Relaxed surfaces of CdZnO2 (Pmn21)

Miller indices refer to the conventional cell with roughly a = 3.5 Å, b = 6.1 Å, c = 5.3 Å. A slab's termination, or an adsorbate's site, needn't be the most stable one. Unless it was free, the lattice is the bulk crystal's, which may come from another functional.

A (110) slab (8 Cd, 16 O and 8 Zn atoms), relaxed in r2SCAN:
32
Lattice="5.2845 0 0 0 7.0036 0 0 0 24.4439" pbc="T T F"
O 0.35 1.581 7.181
Cd 2.46 1.544 7.358
O 0.638 4.701 7.525
Zn 2.459 4.827 7.869
Cd 5.274 6.655 8.004
O 3.054 6.609 8.103
Zn 5.243 3.095 8.305
O 3.269 3.212 8.466
O 0.62 2.984 10.219
O 0.394 6.82 10.233
Cd 2.618 6.798 10.291
Zn 2.583 3.119 10.367
Cd 0.002 4.879 11.117
Zn 5.247 1.432 11.222
O 3.039 4.84 11.157
O 3.269 1.578 11.352
O 0.626 1.32 13.092
Zn 2.604 1.465 13.222
Cd 2.644 5.021 13.327
O 0.397 5.061 13.287
Zn 5.225 6.782 14.077
O 3.036 3.081 14.211
Cd 5.261 3.103 14.153
O 3.262 6.917 14.225
O 0.626 6.689 15.978
Zn 2.6 6.806 16.138
O 0.412 3.292 16.341
Cd 2.631 3.246 16.439
Zn 5.102 5.074 16.574
O 3.281 5.2 16.919
Cd 5.102 1.353 17.086
O 2.992 1.317 17.263

A (100) slab (8 Cd, 16 O and 8 Zn atoms), relaxed in r2SCAN:
32
Lattice="5.2845 0 0 0 6.1275 0 0 0 26.2508" pbc="T T F"
O 3.039 5.522 6.991
Cd 5.164 5.44 7.118
O 0.672 3.508 7.405
Zn 2.497 3.864 7.672
Cd 2.612 0.676 8.692
O 0.378 0.673 8.756
Zn 5.251 2.578 8.939
O 3.271 2.73 9.009
O 3.012 5.499 10.472
Cd 5.262 5.53 10.502
O 0.603 3.424 10.639
Zn 2.58 3.596 10.681
Cd 2.622 0.609 12.237
O 0.376 0.649 12.262
Zn 5.225 2.56 12.282
O 3.242 2.718 12.304
O 0.6 3.41 13.947
Zn 2.583 3.568 13.969
O 3.018 5.478 13.988
Cd 5.264 5.519 14.014
Zn 5.223 2.532 15.57
O 3.245 2.703 15.612
Cd 2.62 0.597 15.749
O 0.37 0.629 15.779
O 0.629 3.397 17.242
Zn 2.609 3.55 17.312
O 3.02 5.454 17.495
Cd 5.254 5.452 17.559
Zn 5.139 2.264 18.578
O 3.315 2.619 18.846
Cd 2.521 0.687 19.132
O 0.397 0.606 19.259

A (010) slab (12 Cd, 24 O and 12 Zn atoms), relaxed in r2SCAN with the first 16 atoms held:
48
Lattice="6.2793 0 0 2.6154 5.7087 0 0 0 30.8642" pbc="T T F"
Zn 5.309 1.393 13.318
Zn 3.477 4.247 13.318
O 3.636 0.319 13.474
O 1.805 3.173 13.474
O 0.497 0.319 14.139
O 4.944 3.173 14.139
Zn 2.17 1.393 14.295
Zn 6.617 4.247 14.295
O 2.546 1.634 16.193
Cd 4.424 2.84 16.239
O 6.994 4.489 16.193
Cd 8.872 5.694 16.239
O 5.686 1.634 17.547
Cd 7.564 2.84 17.501
O 3.854 4.489 17.547
Cd 5.732 5.694 17.501
O 3.642 0.323 7.4
O 1.81 3.177 7.4
Zn 5.2 1.322 7.535
Zn 3.367 4.176 7.535
O 0.513 0.329 7.99
O 4.96 3.183 7.99
Zn 2.2 1.412 8.076
Zn 6.647 4.266 8.076
O 2.546 1.634 10.051
O 6.993 4.488 10.051
Cd 4.416 2.834 10.15
Cd 8.864 5.689 10.15
O 5.7 1.643 11.422
Cd 7.582 2.851 11.357
O 3.868 4.498 11.422
Cd 5.75 5.705 11.357
Zn 3.487 4.253 19.443
Zn 5.317 1.397 19.465
O 3.639 0.321 19.615
O 1.813 3.179 19.58
O 0.501 0.319 20.279
O 4.946 3.178 20.279
Zn 2.165 1.399 20.399
Zn 6.621 4.24 20.399
O 2.493 1.77 22.297
O 7.095 4.384 22.297
Cd 4.298 3.016 22.406
Cd 2.7 5.506 22.406
Cd 7.066 2.52 23.321
Cd 3.39 0.161 23.503
O 5.286 1.378 23.554
O 4.229 4.729 23.692

A (130) slab (12 Cd, 24 O and 12 Zn atoms), relaxed in r2SCAN:
48
Lattice="5.2845 0 0 0 11.8776 0 0 0 23.4338" pbc="T T F"
O 3.028 0.089 7.17
Cd 5.158 0.233 7.388
O 0.391 2.28 7.376
O 0.642 7.318 7.363
Cd 2.523 2.143 7.457
O 3.26 5.481 7.572
Zn 2.482 7.187 7.722
Zn 5.113 5.676 7.751
O 3.039 8.669 8.818
Cd 5.277 8.757 8.808
Cd 2.624 10.84 8.961
O 0.382 10.871 9.096
Zn 5.239 2.812 9.203
O 0.633 4.657 9.184
Zn 2.603 4.685 9.235
O 3.272 2.845 9.397
O 0.612 1.684 10.699
O 3.059 5.858 10.735
Zn 5.222 11.694 10.842
Zn 2.595 1.717 10.872
Cd 0.009 5.918 10.87
O 0.398 8.049 10.89
Cd 2.637 8.005 10.891
O 3.233 11.721 10.935
O 3.04 2.632 12.543
Cd 5.279 2.676 12.543
O 0.591 10.837 12.498
Cd 2.651 4.763 12.563
Zn 5.237 8.963 12.562
Zn 2.58 10.864 12.592
O 0.416 4.823 12.698
O 3.254 8.996 12.735
O 0.63 7.835 14.037
O 3.275 6.024 14.25
Zn 5.245 5.995 14.199
Zn 2.597 7.869 14.231
O 3.024 11.687 14.338
Cd 5.267 11.718 14.472
Cd 2.634 1.923 14.625
O 0.397 2.012 14.616
Zn 5.124 3.494 15.712
Zn 2.47 5.004 15.683
O 0.618 5.199 15.862
Cd 5.165 8.538 15.977
Cd 2.516 10.448 16.046
O 3.285 3.363 16.071
O 3.033 8.401 16.057
O 0.385 10.591 16.264
